Relaxed structures: ZnPS3 on GeS

In the stack, the two sheets are strained by up to about 3% to share a cell.

The stack (Ge24P12S60Zn12), relaxed in r2SCAN+rVV10:
108
Lattice="10.4468 0 0 0 18.115 0 0 0 23.1854" pbc="T T F"
Ge 1.74 2.58 6.979
Ge 5.221 2.582 6.982
Ge 8.702 2.579 6.979
Ge 1.736 7.132 6.978
Ge 5.219 7.131 6.979
Ge 8.702 7.132 6.978
Ge 1.74 11.643 7.02
Ge 5.221 11.644 7.017
Ge 8.704 11.641 7.018
Ge 1.741 16.178 7.008
Ge 5.223 16.178 7.013
Ge 8.705 16.177 7.008
S 3.479 4.204 7.24
S 6.962 4.203 7.237
S 10.443 4.201 7.232
S 3.477 8.746 7.282
S 6.959 8.746 7.28
S 10.441 8.746 7.286
S 3.481 13.26 7.313
S 6.964 13.259 7.31
S 10.445 13.259 7.31
S 3.483 17.791 7.311
S 6.963 17.79 7.311
S 10.446 17.791 7.313
S 1.737 1.962 9.32
S 5.22 1.96 9.324
S 8.702 1.96 9.321
S 1.728 6.471 9.295
S 5.213 6.474 9.296
S 8.696 6.471 9.294
S 5.221 10.997 9.348
S 1.746 15.537 9.336
S 5.23 15.532 9.343
S 8.711 15.536 9.335
S 1.74 10.995 9.352
S 8.704 10.993 9.351
Ge 3.48 0.339 9.636
Ge 6.962 0.338 9.636
Ge 10.446 0.347 9.63
Ge 3.473 4.85 9.561
Ge 6.956 4.849 9.559
Ge 10.438 4.84 9.552
Ge 3.479 9.365 9.621
Ge 6.962 9.366 9.616
Ge 10.445 9.364 9.627
Ge 0.005 13.918 9.632
Ge 3.484 13.914 9.638
Ge 6.972 13.911 9.635
S 2.022 1.157 13.001
S 5.543 1.214 13
S 9.05 1.157 12.995
S 0.333 4.23 13.024
S 3.838 4.176 13.013
S 7.261 4.174 13.028
S 2.028 7.199 13.001
S 9.058 7.191 12.992
S 5.538 7.264 12.985
S 3.823 10.233 13.012
S 7.242 10.232 13.009
S 0.308 10.28 12.991
S 2.011 13.234 12.981
S 9.031 13.233 12.996
S 5.523 13.286 12.989
S 7.237 16.246 12.974
S 0.314 16.307 12.976
S 3.827 16.253 12.971
P 0.312 0.166 13.472
P 5.546 3.186 13.494
P 0.32 6.21 13.49
P 5.534 9.233 13.48
P 0.303 12.251 13.478
P 5.532 15.257 13.47
Zn 2.073 15.267 14.54
Zn 9.037 15.264 14.539
Zn 3.802 0.151 14.592
Zn 7.291 0.155 14.6
Zn 2.076 3.19 14.625
Zn 9.038 3.183 14.623
Zn 3.811 6.203 14.61
Zn 7.293 6.204 14.614
Zn 2.069 9.219 14.612
Zn 9.033 9.218 14.607
Zn 7.292 12.243 14.616
Zn 3.805 12.252 14.606
P 0.31 0.16 15.659
P 5.538 3.181 15.679
P 0.315 6.21 15.676
P 5.535 9.229 15.667
P 0.307 12.251 15.664
P 5.532 15.259 15.658
S 0.311 2.132 16.17
S 3.829 2.195 16.173
S 7.239 2.193 16.186
S 2.019 5.228 16.185
S 5.534 5.154 16.18
S 9.054 5.224 16.18
S 0.312 8.182 16.175
S 3.832 8.236 16.171
S 7.24 8.24 16.167
S 5.533 11.195 16.181
S 2.014 11.262 16.161
S 9.053 11.254 16.171
S 0.307 14.218 16.16
S 3.821 14.282 16.162
S 7.24 14.284 16.16
S 5.531 17.232 16.157
S 2.014 17.291 16.162
S 9.052 17.286 16.158
